Relaxed surfaces of LiCu2Sn (P63/mmc)

Miller indices refer to the conventional cell with roughly a = 4.3 Å, c = 7.6 Å. A slab's termination, or an adsorbate's site, needn't be the most stable one. Unless it was free, the lattice is the bulk crystal's, which may come from another functional.

A (10-10) slab (12 Cu, 6 Li and 6 Sn atoms), relaxed in PBEsol:
24
Lattice="4.2447 0 0 0 7.545 0 0 0 25.308" pbc="T T F"
Li 0 3.602 7.179
Sn 2.122 1.908 8.319
Cu 2.122 4.414 8.621
Cu 2.122 6.894 8.552
Cu 0 0.675 9.414
Sn 0 5.659 9.509
Cu 0 3.081 9.681
Li 2.122 0.323 10.82
Li 2.122 3.555 10.936
Cu 0 6.892 11.914
Cu 0 4.474 11.99
Sn 0 1.903 12.134
Sn 2.122 5.676 13.174
Cu 2.122 0.702 13.318
Cu 2.122 3.12 13.394
Li 0 7.328 14.372
Li 0 4.095 14.488
Cu 2.122 6.854 15.627
Sn 2.122 1.887 15.799
Cu 2.122 4.448 15.894
Cu 0 0.642 16.687
Cu 0 3.121 16.756
Sn 0 5.68 16.989
Li 2.122 7.375 18.129

A (10-10) slab (12 Cu, 6 Li and 6 Sn atoms), relaxed in PBEsol with the first 8 atoms held:
24
Lattice="4.2447 0 0 0 7.545 0 0 0 24.0827" pbc="T T F"
Sn 0 1.886 10.816
Cu 0 4.447 10.816
Cu 0 6.871 10.816
Cu 2.122 0.674 12.041
Cu 2.122 3.098 12.041
Sn 2.122 5.659 12.041
Li 0 0 13.267
Li 0 3.773 13.267
Sn 2.122 1.886 7.271
Cu 2.122 4.425 7.373
Cu 2.122 6.892 7.373
Cu 0 0.662 8.306
Cu 0 3.111 8.306
Sn 0 5.659 8.305
Li 2.122 0.041 9.664
Li 2.122 3.731 9.664
Cu 2.122 4.46 14.492
Cu 2.122 6.858 14.492
Sn 2.122 1.886 14.576
Cu 0 0.666 15.624
Cu 0 3.107 15.624
Sn 0 5.659 15.834
Li 2.122 3.855 16.98
Li 2.122 7.463 16.98

A (11-20) slab (20 Cu, 10 Li and 10 Sn atoms), relaxed in PBEsol:
40
Lattice="7.352 0 0 0 7.545 0 0 0 22.7694" pbc="T T F"
Li 0 0 6.915
Li 0 3.773 6.915
Sn 2.425 1.886 7.081
Sn 4.927 5.659 7.081
Cu 4.764 0.663 7.332
Cu 4.764 3.109 7.332
Cu 2.588 4.436 7.332
Cu 2.588 6.882 7.332
Cu 1.231 0.671 9.221
Sn 6.174 1.886 9.228
Cu 1.231 3.102 9.221
Cu 6.121 4.443 9.221
Sn 1.178 5.659 9.228
Cu 6.121 6.874 9.221
Li 3.676 0 9.396
Li 3.676 3.773 9.396
Li 0 0 11.385
Cu 4.951 0.692 11.385
Sn 2.433 1.886 11.385
Cu 4.951 3.081 11.385
Li 0 3.773 11.385
Cu 2.401 4.464 11.385
Sn 4.919 5.659 11.385
Cu 2.401 6.853 11.385
Li 3.676 0 13.373
Li 3.676 3.773 13.373
Cu 1.231 0.671 13.548
Sn 6.174 1.886 13.542
Cu 1.231 3.102 13.548
Cu 6.121 4.443 13.548
Sn 1.178 5.659 13.542
Cu 6.121 6.874 13.548
Cu 4.764 0.663 15.438
Cu 4.764 3.109 15.438
Cu 2.588 4.436 15.438
Cu 2.588 6.882 15.438
Sn 2.425 1.886 15.689
Sn 4.927 5.659 15.689
Li 0 0 15.854
Li 0 3.773 15.854

A (21-30) slab (32 Cu, 16 Li and 16 Sn atoms), relaxed in PBEsol with the first 24 atoms held:
64
Lattice="7.545 0 0 0 11.2304 0 0 0 25.3952" pbc="T T F"
Cu 0.674 3.209 10.845
Cu 3.098 3.209 10.845
Sn 5.659 3.209 10.845
Li 0 0.802 11.308
Li 3.773 0.802 11.308
Sn 1.886 9.626 11.771
Cu 4.447 9.626 11.771
Cu 6.871 9.626 11.771
Cu 0.674 7.22 12.234
Cu 3.098 7.22 12.234
Sn 5.659 7.22 12.234
Li 0 4.813 12.698
Li 3.773 4.813 12.698
Sn 1.886 2.407 13.161
Cu 4.447 2.407 13.161
Cu 6.871 2.407 13.161
Cu 0.674 0 13.624
Cu 3.098 0 13.624
Sn 5.659 0 13.624
Li 0 8.824 14.087
Li 3.773 8.824 14.087
Sn 1.886 6.417 14.55
Cu 4.447 6.417 14.55
Cu 6.871 6.417 14.55
Li 3.616 0 7.121
Sn 1.893 8.811 7.6
Cu 4.428 8.704 7.815
Cu 6.882 8.72 7.813
Sn 5.658 6.372 8.015
Cu 0.662 6.567 8.215
Cu 3.114 6.559 8.236
Li 0.003 3.984 8.321
Li 3.775 3.966 8.313
Sn 1.89 1.649 8.949
Cu 6.876 1.547 9.115
Cu 4.433 1.563 9.132
Cu 0.669 10.494 9.295
Sn 5.654 10.448 9.387
Cu 3.078 10.421 9.473
Li 3.784 8.037 10.037
Li 0.071 8.079 10.017
Cu 4.448 5.59 10.343
Cu 6.874 5.612 10.34
Sn 1.886 5.581 10.367
Sn 5.659 4.045 15.028
Cu 0.676 4.036 15.052
Cu 3.101 4.014 15.056
Li 3.843 1.547 15.378
Li 0.012 1.589 15.358
Cu 6.85 10.436 15.922
Sn 1.882 10.408 16.008
Cu 4.441 10.363 16.101
Cu 0.66 8.063 16.263
Cu 3.103 8.079 16.28
Sn 5.663 7.977 16.446
Li 3.775 5.642 17.074
Li 0.003 5.66 17.082
Cu 4.435 3.059 17.181
Cu 6.887 3.067 17.159
Sn 1.886 3.254 17.38
Cu 0.656 0.922 17.58
Cu 3.11 0.906 17.582
Sn 5.665 0.815 17.795
Li 7.389 9.626 18.274

A (10-11) slab (16 Cu, 8 Li and 8 Sn atoms), relaxed in PBEsol with the first 12 atoms held:
32
Lattice="4.2447 0 0 2.1223 8.3929 0 0 0 26.9478" pbc="T T F"
Cu 4.245 4.03 11.506
Sn 2.122 2.404 12.077
Li 4.245 0.171 12.352
Sn 4.245 6.332 12.628
Cu 2.122 4.705 13.199
Cu 2.122 0.241 13.749
Li 4.245 3.563 14.005
Cu 2.122 6.885 14.26
Cu 2.122 2.42 14.811
Sn 4.245 0.794 15.382
Li 4.245 6.954 15.657
Sn 2.122 4.722 15.933
Li 4.245 8.353 7.246
Cu 2.122 3.132 7.38
Cu 4.245 1.712 7.74
Cu 2.122 5.535 8.36
Sn 4.245 4.04 8.701
Sn 2.122 7.999 9.212
Li 2.122 1.878 9.287
Cu 4.245 6.43 9.591
Cu 4.245 1.849 10.521
Li 2.122 5.372 10.785
Cu 2.122 0.06 10.951
Cu 4.245 3.104 16.482
Li 2.122 1.929 17.176
Cu 2.122 6.974 17.151
Cu 4.245 5.302 17.599
Cu 4.245 0.824 18.2
Sn 4.245 7.657 18.621
Sn 4.245 3.199 19.191
Li 2.122 5.18 19.234
Cu 2.122 1.727 19.5
